Relaxed structures from a DFT study of SiPh(OMe)3 adsorbed on bare β-Mo2N(001)

They can include metastable forms and reference structures, such as a clean host or a free molecule. Learned potentials proposed many of the starting structures, and made any amorphous part.

A slab (C9H14Mo64N32O3Si), relaxed in r2SCAN+rVV10 with the first 48 atoms held:
123
Lattice="12.0144 0 0 0 12.0144 0 0 0 30" pbc="T T F"
Mo 3.004 0 5
Mo 9.011 0 5
Mo 0 3.004 5
Mo 6.007 3.004 5
Mo 3.004 6.007 5
Mo 9.011 6.007 5
Mo 0 9.011 5
Mo 6.007 9.011 5
N 4.505 1.502 5.111
N 10.513 1.502 5.111
N 1.502 4.505 5.111
N 7.509 4.505 5.111
N 4.505 7.509 5.111
N 10.513 7.509 5.111
N 1.502 10.513 5.111
N 7.509 10.513 5.111
Mo 0 0 5.221
Mo 6.007 0 5.221
Mo 3.004 3.004 5.221
Mo 9.011 3.004 5.221
Mo 0 6.007 5.221
Mo 6.007 6.007 5.221
Mo 3.004 9.011 5.221
Mo 9.011 9.011 5.221
Mo 1.502 1.502 6.975
Mo 7.509 1.502 6.975
Mo 4.505 4.505 6.975
Mo 10.513 4.505 6.975
Mo 1.502 7.509 6.975
Mo 7.509 7.509 6.975
Mo 4.505 10.513 6.975
Mo 10.513 10.513 6.975
N 3.004 0 7.085
N 9.011 0 7.085
N 0 3.004 7.085
N 6.007 3.004 7.085
N 3.004 6.007 7.085
N 9.011 6.007 7.085
N 0 9.011 7.085
N 6.007 9.011 7.085
Mo 4.505 1.502 7.196
Mo 10.513 1.502 7.196
Mo 1.502 4.505 7.196
Mo 7.509 4.505 7.196
Mo 4.505 7.509 7.196
Mo 10.513 7.509 7.196
Mo 1.502 10.513 7.196
Mo 7.509 10.513 7.196
Mo 6 0.005 8.899
N 7.516 7.495 9.038
N 1.502 1.507 9.084
N 7.505 1.5 9.066
N 4.505 4.512 9.073
N 10.503 4.499 9.098
N 1.516 7.513 9.088
N 4.51 10.518 9.057
N 10.512 10.51 9.073
Mo 12.009 0.003 9.19
Mo 2.993 3.019 9.19
Mo 8.987 2.977 9.227
Mo 0.003 6.001 9.184
Mo 6.009 6.021 9.182
Mo 3.04 9.03 9.217
Mo 9.016 8.985 9.167
Mo 3.007 0.002 9.31
Mo 9.023 0.016 9.304
Mo -0.001 3.009 9.316
Mo 6.019 3.013 9.296
Mo 2.996 6 9.314
Mo 8.992 6.008 9.323
Mo 0.01 9.018 9.303
Mo 6 8.975 9.28
N 6.015 -0.001 10.891
Mo 4.543 1.437 11.014
Mo 10.524 1.505 10.973
Mo 1.488 4.514 10.983
Mo 7.5 4.514 10.98
Mo 4.51 7.506 11.026
Mo 10.531 7.512 10.975
Mo 1.49 10.522 10.964
Mo 7.496 10.557 10.957
Mo 1.502 1.507 11.065
Mo 7.543 1.575 11.124
Mo 4.47 4.444 11.052
Mo 10.499 4.526 11.083
Mo 1.455 7.509 11.072
Mo 7.49 7.566 11.101
Mo 4.51 10.401 11.111
Mo 10.551 10.524 11.053
N 6.004 5.972 11.311
N 9.056 9.012 11.307
N 0.004 0.016 11.391
N 2.964 3.006 11.389
N 9.051 3.037 11.431
N 12.007 5.998 11.394
N 2.924 8.993 11.38
C 7.214 11.026 13.086
C 4.887 0.821 13.17
C 5.829 10.466 13.177
C 4.701 11.362 13.213
C 7.368 0.471 13.265
C 6.248 1.322 13.32
O 4.613 7.72 13.295
O 7.23 7.906 13.318
H 7.984 10.449 13.604
H 8.297 0.822 13.705
H 4.13 1.393 13.707
H 6.376 2.328 13.704
H 3.344 6.169 13.712
H 3.778 11.005 13.666
Si 5.841 8.743 13.772
H 9.137 8.456 13.925
H 5.065 5.826 14.04
H 8.757 6.719 13.999
C 4.272 6.577 14.112
C 8.369 7.722 14.181
H 4.147 6.895 15.146
H 8.062 7.827 15.221
O 5.806 8.664 15.406
H 5.858 10.71 15.81
C 6.084 9.75 16.282
H 7.138 9.739 16.574
H 5.469 9.634 17.174

A slab (C9H14Mo64N32O3Si), relaxed in r2SCAN+rVV10 with the first 48 atoms held:
123
Lattice="12.0144 0 0 0 12.0144 0 0 0 30" pbc="T T F"
Mo 3.004 0 5
Mo 9.011 0 5
Mo 0 3.004 5
Mo 6.007 3.004 5
Mo 3.004 6.007 5
Mo 9.011 6.007 5
Mo 0 9.011 5
Mo 6.007 9.011 5
N 4.505 1.502 5.111
N 10.513 1.502 5.111
N 1.502 4.505 5.111
N 7.509 4.505 5.111
N 4.505 7.509 5.111
N 10.513 7.509 5.111
N 1.502 10.513 5.111
N 7.509 10.513 5.111
Mo 0 0 5.221
Mo 6.007 0 5.221
Mo 3.004 3.004 5.221
Mo 9.011 3.004 5.221
Mo 0 6.007 5.221
Mo 6.007 6.007 5.221
Mo 3.004 9.011 5.221
Mo 9.011 9.011 5.221
Mo 1.502 1.502 6.975
Mo 7.509 1.502 6.975
Mo 4.505 4.505 6.975
Mo 10.513 4.505 6.975
Mo 1.502 7.509 6.975
Mo 7.509 7.509 6.975
Mo 4.505 10.513 6.975
Mo 10.513 10.513 6.975
N 3.004 0 7.085
N 9.011 0 7.085
N 0 3.004 7.085
N 6.007 3.004 7.085
N 3.004 6.007 7.085
N 9.011 6.007 7.085
N 0 9.011 7.085
N 6.007 9.011 7.085
Mo 4.505 1.502 7.196
Mo 10.513 1.502 7.196
Mo 1.502 4.505 7.196
Mo 7.509 4.505 7.196
Mo 4.505 7.509 7.196
Mo 10.513 7.509 7.196
Mo 1.502 10.513 7.196
Mo 7.509 10.513 7.196
Mo 3.022 8.993 8.879
N 1.48 1.499 9.046
N 10.513 10.533 9.043
N 7.504 1.493 9.094
N 4.499 4.501 9.089
N 10.521 4.51 9.094
N 1.506 7.512 9.06
N 7.513 7.515 9.087
N 4.503 10.509 9.06
Mo 11.995 0.016 9.232
Mo 2.98 2.991 9.194
Mo 9.007 3.008 9.184
Mo 0.026 6.029 9.219
Mo 6.016 5.999 9.191
Mo 9.023 9.034 9.191
Mo 5.986 11.988 9.219
Mo 3.023 0.049 9.297
Mo 0.028 3.005 9.321
Mo 6.015 3.01 9.311
Mo 2.998 6.015 9.312
Mo 9.005 6 9.311
Mo 6 9.017 9.311
Mo 11.966 8.992 9.296
Mo 9.01 11.987 9.32
N 2.996 9.019 10.873
Mo 1.538 10.476 10.898
Mo 4.545 1.538 10.958
Mo 10.496 1.517 10.987
Mo 1.509 4.513 10.974
Mo 7.525 4.489 10.984
Mo 10.475 7.471 10.957
Mo 4.439 7.576 11.018
Mo 7.503 10.505 10.974
Mo 1.597 1.536 11.112
Mo 7.534 1.492 11.078
Mo 4.546 4.543 11.068
Mo 10.524 4.483 11.078
Mo 1.415 7.491 11.111
Mo 7.473 7.47 11.067
Mo 10.488 10.428 11.111
Mo 4.526 10.599 11.111
N 6.042 0.039 11.423
N 9.015 3.002 11.391
N 3.052 3.057 11.364
N 6.029 5.988 11.39
N 11.976 5.975 11.423
N 8.963 8.969 11.359
N 12 0.021 11.529
O 1.604 0.982 13.137
C 1.783 10.234 13.127
O 11.04 10.421 13.14
C 3.902 8.109 13.172
C 1.472 8.792 13.23
C 3.227 10.54 13.23
C 2.468 7.793 13.284
C 4.223 9.541 13.285
Si 0.466 11.555 13.261
H 0.476 8.514 13.554
H 3.508 11.534 13.556
H 2.197 6.829 13.708
H 4.56 7.449 13.741
H 5.187 9.809 13.708
H 3.305 1.79 13.972
H 10.15 8.762 13.972
H 10.001 0.843 14.064
H 11.293 2.072 14.1
C 2.247 1.645 14.215
C 10.361 9.806 14.224
H 1.794 2.629 14.373
H 9.409 10.316 14.409
C 10.899 1.179 14.607
O 11.871 0.153 14.688
H 2.151 1.053 15.125
H 10.974 9.856 15.124
H 10.601 1.46 15.618

A slab (C9H14Mo64N32O3Si), relaxed in r2SCAN+rVV10 with the first 48 atoms held:
123
Lattice="12.0144 0 0 0 12.0144 0 0 0 30" pbc="T T F"
Mo 3.004 0 5
Mo 9.011 0 5
Mo 0 3.004 5
Mo 6.007 3.004 5
Mo 3.004 6.007 5
Mo 9.011 6.007 5
Mo 0 9.011 5
Mo 6.007 9.011 5
N 4.505 1.502 5.111
N 10.513 1.502 5.111
N 1.502 4.505 5.111
N 7.509 4.505 5.111
N 4.505 7.509 5.111
N 10.513 7.509 5.111
N 1.502 10.513 5.111
N 7.509 10.513 5.111
Mo 0 0 5.221
Mo 6.007 0 5.221
Mo 3.004 3.004 5.221
Mo 9.011 3.004 5.221
Mo 0 6.007 5.221
Mo 6.007 6.007 5.221
Mo 3.004 9.011 5.221
Mo 9.011 9.011 5.221
Mo 1.502 1.502 6.975
Mo 7.509 1.502 6.975
Mo 4.505 4.505 6.975
Mo 10.513 4.505 6.975
Mo 1.502 7.509 6.975
Mo 7.509 7.509 6.975
Mo 4.505 10.513 6.975
Mo 10.513 10.513 6.975
N 3.004 0 7.085
N 9.011 0 7.085
N 0 3.004 7.085
N 6.007 3.004 7.085
N 3.004 6.007 7.085
N 9.011 6.007 7.085
N 0 9.011 7.085
N 6.007 9.011 7.085
Mo 4.505 1.502 7.196
Mo 10.513 1.502 7.196
Mo 1.502 4.505 7.196
Mo 7.509 4.505 7.196
Mo 4.505 7.509 7.196
Mo 10.513 7.509 7.196
Mo 1.502 10.513 7.196
Mo 7.509 10.513 7.196
Mo 9.017 9.007 8.902
N 7.502 1.513 9.038
N 1.487 1.498 9.084
N 4.515 4.512 9.098
N 10.511 4.499 9.077
N 1.501 7.505 9.084
N 7.513 7.511 9.065
N 4.506 10.515 9.072
N 10.508 10.507 9.056
Mo 6.003 0.023 9.16
Mo 3.001 3.01 9.183
Mo 9.006 2.99 9.185
Mo 0.009 5.994 9.191
Mo 6.03 6.033 9.225
Mo 3.01 9.01 9.19
Mo 11.974 11.996 9.217
Mo 9.02 0.034 9.281
Mo 0.009 3.013 9.313
Mo 6.029 3.005 9.322
Mo 3.004 6.003 9.316
Mo 8.998 5.997 9.297
Mo 5.998 8.997 9.304
Mo 12.009 9.008 9.311
Mo 2.996 12.01 9.3
N 9.002 9.013 10.895
Mo 4.49 1.499 10.975
Mo 10.514 1.51 11.029
Mo 1.515 4.497 10.983
Mo 7.516 4.497 10.98
Mo 4.491 7.507 10.971
Mo 10.473 7.572 11.016
Mo 1.514 10.504 10.963
Mo 7.521 10.468 10.963
Mo 1.556 1.504 11.067
Mo 7.546 1.455 11.1
Mo 4.521 4.487 11.083
Mo 10.554 4.562 11.057
Mo 7.475 7.436 11.123
Mo 1.5 7.504 11.065
Mo 4.465 10.502 11.052
Mo 10.504 10.618 11.114
N 5.971 0.003 11.294
N 9.016 3.05 11.316
N 0.073 0.02 11.37
N 3.013 3.015 11.392
N 0.04 6.006 11.389
N 5.967 5.978 11.43
N 2.999 8.996 11.391
C 7.8 9.988 13.099
C 10.128 8.184 13.171
C 10.308 9.656 13.228
C 9.18 10.547 13.215
O 7.802 1.093 13.313
O 10.42 1.286 13.302
C 8.768 7.678 13.313
C 7.646 8.527 13.262
H 7.026 10.557 13.616
H 5.807 0.68 13.658
H 8.642 6.67 13.694
H 10.885 7.61 13.706
H 6.718 8.171 13.702
H 11.232 10.006 13.686
Si 9.184 0.265 13.792
H 0.338 0.689 13.782
H 0.011 2.443 13.825
C 11.629 1.456 14.067
C 6.63 1.2 14.15
H 6.387 2.259 14.255
H 6.821 0.748 15.123
H 11.414 1.381 15.132
O 9.195 0.304 15.427
H 9.109 2.395 15.588
C 9.113 1.491 16.207
H 8.2 1.472 16.804
H 9.966 1.534 16.887

The free adsorbate (C9H14O3Si), relaxed in r2SCAN+rVV10:
27
C9H14O3Si
Si -0.144 -0.944 0.139
C 0.981 1.64 -0.038
C 1.082 2.948 -0.495
C 0.12 3.453 -1.362
C -0.94 2.649 -1.766
C -1.035 1.342 -1.309
C -0.076 0.812 -0.437
H 1.734 1.257 0.646
H 1.906 3.574 -0.175
H 0.194 4.474 -1.719
H -1.693 3.044 -2.439
H -1.867 0.721 -1.624
C -0.129 -0.346 2.755
O 0.436 -1.061 1.665
H -0.141 0.731 2.562
H -1.153 -0.676 2.952
H 0.479 -0.54 3.638
C -2.089 -2.779 0.211
O -1.689 -1.43 0.003
H -3.178 -2.815 0.181
H -1.749 -3.148 1.183
H -1.686 -3.427 -0.571
C 2.186 -1.888 -0.797
O 0.77 -1.961 -0.746
H 2.515 -0.931 -1.215
H 2.621 -2.01 0.199
H 2.543 -2.691 -1.441

A slab (C9H14Mo64N32O3Si), relaxed in rev-vdW-DF2 with the first 48 atoms held:
123
Lattice="12.0456 0 0 0 12.0456 0 0 0 30.078" pbc="T T F"
Mo 3.012 0 5.013
Mo 9.034 0 5.013
Mo 0 3.012 5.013
Mo 6.023 3.012 5.013
Mo 3.012 6.023 5.013
Mo 9.034 6.023 5.013
Mo 0 9.034 5.013
Mo 6.023 9.034 5.013
N 4.517 1.506 5.124
N 10.54 1.506 5.124
N 1.506 4.517 5.124
N 7.529 4.517 5.124
N 4.517 7.529 5.124
N 10.54 7.529 5.124
N 1.506 10.54 5.124
N 7.529 10.54 5.124
Mo 0 0 5.235
Mo 6.023 0 5.235
Mo 3.012 3.012 5.235
Mo 9.034 3.012 5.235
Mo 0 6.023 5.235
Mo 6.023 6.023 5.235
Mo 3.012 9.034 5.235
Mo 9.034 9.034 5.235
Mo 1.506 1.506 6.993
Mo 7.529 1.506 6.993
Mo 4.517 4.517 6.993
Mo 10.54 4.517 6.993
Mo 1.506 7.529 6.993
Mo 7.529 7.529 6.993
Mo 4.517 10.54 6.993
Mo 10.54 10.54 6.993
N 3.012 0 7.103
N 9.034 0 7.103
N 0 3.012 7.103
N 6.023 3.012 7.103
N 3.012 6.023 7.103
N 9.034 6.023 7.103
N 0 9.034 7.103
N 6.023 9.034 7.103
Mo 4.517 1.506 7.215
Mo 10.54 1.506 7.215
Mo 1.506 4.517 7.215
Mo 7.529 4.517 7.215
Mo 4.517 7.529 7.215
Mo 10.54 7.529 7.215
Mo 1.506 10.54 7.215
Mo 7.529 10.54 7.215
Mo 6.016 0.004 8.935
N 1.507 1.51 9.109
N 7.526 1.506 9.087
N 4.516 4.522 9.101
N 10.531 4.512 9.122
N 1.518 7.531 9.112
N 7.534 7.516 9.068
N 4.519 10.542 9.077
N 10.54 10.538 9.099
Mo 12.042 0.003 9.21
Mo 3.003 3.023 9.212
Mo 9.013 2.99 9.247
Mo 0.001 6.018 9.204
Mo 6.023 6.036 9.209
Mo 9.039 9.011 9.192
Mo 3.044 9.05 9.24
Mo 9.045 0.016 9.319
Mo 0 3.016 9.335
Mo 6.038 3.023 9.314
Mo 3.006 6.018 9.332
Mo 9.017 6.024 9.343
Mo 0.007 9.039 9.323
Mo 6.013 9 9.297
Mo 3.015 12.044 9.326
N 6.03 0.001 10.933
Mo 4.551 1.447 11.046
Mo 10.553 1.509 11.012
Mo 1.496 4.524 11.022
Mo 7.523 4.526 11.021
Mo 10.558 7.531 11.015
Mo 1.492 10.549 11.005
Mo 7.516 10.582 10.989
Mo 1.505 1.511 11.098
Mo 4.487 4.462 11.086
Mo 10.53 4.534 11.115
Mo 1.462 7.527 11.103
Mo 4.518 7.527 11.064
Mo 7.507 7.584 11.136
Mo 4.527 10.442 11.139
Mo 10.575 10.551 11.086
Mo 7.559 1.57 11.152
N 6.02 5.99 11.338
N 9.075 9.036 11.331
N 0.002 0.015 11.406
N 2.978 3.013 11.407
N 9.069 3.039 11.444
N 12.04 6.014 11.407
N 2.941 9.022 11.397
C 7.239 11.064 13.128
C 4.901 0.82 13.214
C 5.857 10.499 13.216
C 7.391 0.482 13.303
O 4.607 7.751 13.332
C 4.721 11.39 13.256
C 6.261 1.331 13.357
O 7.254 7.912 13.354
H 8.022 10.484 13.639
H 8.325 0.84 13.745
H 4.132 1.396 13.747
H 6.386 2.348 13.737
H 3.79 11.025 13.706
H 3.193 6.327 13.783
Si 5.859 8.765 13.81
H 8.751 6.67 14.04
H 9.175 8.412 14.003
H 4.889 5.821 14.098
C 4.167 6.652 14.171
C 8.382 7.686 14.236
H 4.087 6.995 15.21
H 8.058 7.782 15.281
O 5.824 8.679 15.456
H 5.822 10.737 15.874
C 6.069 9.772 16.344
H 7.128 9.786 16.648
H 5.445 9.633 17.237

A slab (C9H14Mo64N32O3Si), relaxed in vdW-DF2 with the first 48 atoms held:
123
Lattice="12.3616 0 0 0 12.3616 0 0 0 30.867" pbc="T T F"
Mo 3.091 0 5.144
Mo 9.271 0 5.144
Mo 0 3.091 5.144
Mo 6.181 3.091 5.144
Mo 3.091 6.181 5.144
Mo 9.271 6.181 5.144
Mo 0 9.271 5.144
Mo 6.181 9.271 5.144
N 4.635 1.545 5.259
N 10.817 1.545 5.259
N 1.545 4.635 5.259
N 7.726 4.635 5.259
N 4.635 7.726 5.259
N 10.817 7.726 5.259
N 1.545 10.817 5.259
N 7.726 10.817 5.259
Mo 0 0 5.372
Mo 6.181 0 5.372
Mo 3.091 3.091 5.372
Mo 9.271 3.091 5.372
Mo 0 6.181 5.372
Mo 6.181 6.181 5.372
Mo 3.091 9.271 5.372
Mo 9.271 9.271 5.372
Mo 1.545 1.545 7.177
Mo 7.726 1.545 7.177
Mo 4.635 4.635 7.177
Mo 10.817 4.635 7.177
Mo 1.545 7.726 7.177
Mo 7.726 7.726 7.177
Mo 4.635 10.817 7.177
Mo 10.817 10.817 7.177
N 3.091 0 7.29
N 9.271 0 7.29
N 0 3.091 7.29
N 6.181 3.091 7.29
N 3.091 6.181 7.29
N 9.271 6.181 7.29
N 0 9.271 7.29
N 6.181 9.271 7.29
Mo 4.635 1.545 7.404
Mo 10.817 1.545 7.404
Mo 1.545 4.635 7.404
Mo 7.726 4.635 7.404
Mo 4.635 7.726 7.404
Mo 10.817 7.726 7.404
Mo 1.545 10.817 7.404
Mo 7.726 10.817 7.404
Mo 6.174 0.006 9.15
N 7.719 1.544 9.346
N 7.73 7.709 9.319
N 4.641 10.822 9.329
N 1.55 1.551 9.367
N 4.637 4.643 9.356
N 10.805 4.629 9.381
N 1.562 7.73 9.367
Mo 9.275 9.239 9.45
N 10.811 10.812 9.353
Mo 12.359 0.004 9.459
Mo 3.081 3.107 9.466
Mo 9.248 3.069 9.502
Mo 0.001 6.174 9.453
Mo 6.178 6.193 9.457
Mo 3.129 9.287 9.495
Mo 9.295 0.032 9.609
Mo 0.002 3.097 9.627
Mo 6.201 3.103 9.61
Mo 3.078 6.168 9.624
Mo 9.253 6.185 9.637
Mo 6.164 9.231 9.585
Mo 0.008 9.278 9.607
Mo 3.096 12.356 9.619
N 6.192 -0.001 11.199
Mo 4.68 1.456 11.348
Mo 10.839 1.545 11.32
Mo 1.527 4.645 11.331
Mo 7.702 4.654 11.333
Mo 10.843 7.732 11.319
Mo 1.527 10.826 11.31
Mo 7.71 10.878 11.279
Mo 1.554 1.547 11.409
Mo 4.584 4.548 11.398
Mo 10.799 4.657 11.427
Mo 1.495 7.721 11.411
Mo 4.645 7.713 11.37
Mo 7.716 7.816 11.444
Mo 4.628 10.691 11.44
Mo 10.858 10.837 11.394
Mo 7.787 1.631 11.457
N 6.177 6.148 11.628
N 9.336 9.281 11.642
N 0.007 0.019 11.717
N 3.043 3.085 11.724
N 12.355 6.169 11.72
N 3.002 9.246 11.706
N 9.322 3.133 11.763
C 7.401 11.338 13.496
C 5.06 0.766 13.613
C 6.021 10.758 13.63
C 7.543 0.441 13.724
C 4.889 11.646 13.665
C 6.416 1.276 13.805
O 4.757 8.026 13.756
O 7.422 8.171 13.756
H 8.195 10.759 13.969
H 8.485 0.794 14.132
H 4.277 1.334 14.114
H 3.953 11.281 14.08
H 6.534 2.29 14.168
H 3.243 6.695 14.225
Si 6.024 9.019 14.258
H 8.928 6.898 14.403
H 9.349 8.63 14.45
H 4.886 6.09 14.577
C 4.221 6.956 14.623
C 8.566 7.896 14.646
H 4.143 7.324 15.644
H 8.24 7.94 15.684
O 5.998 8.944 15.915
H 5.966 10.987 16.433
C 6.322 10.031 16.822
H 7.403 10.084 16.974
H 5.835 9.816 17.772
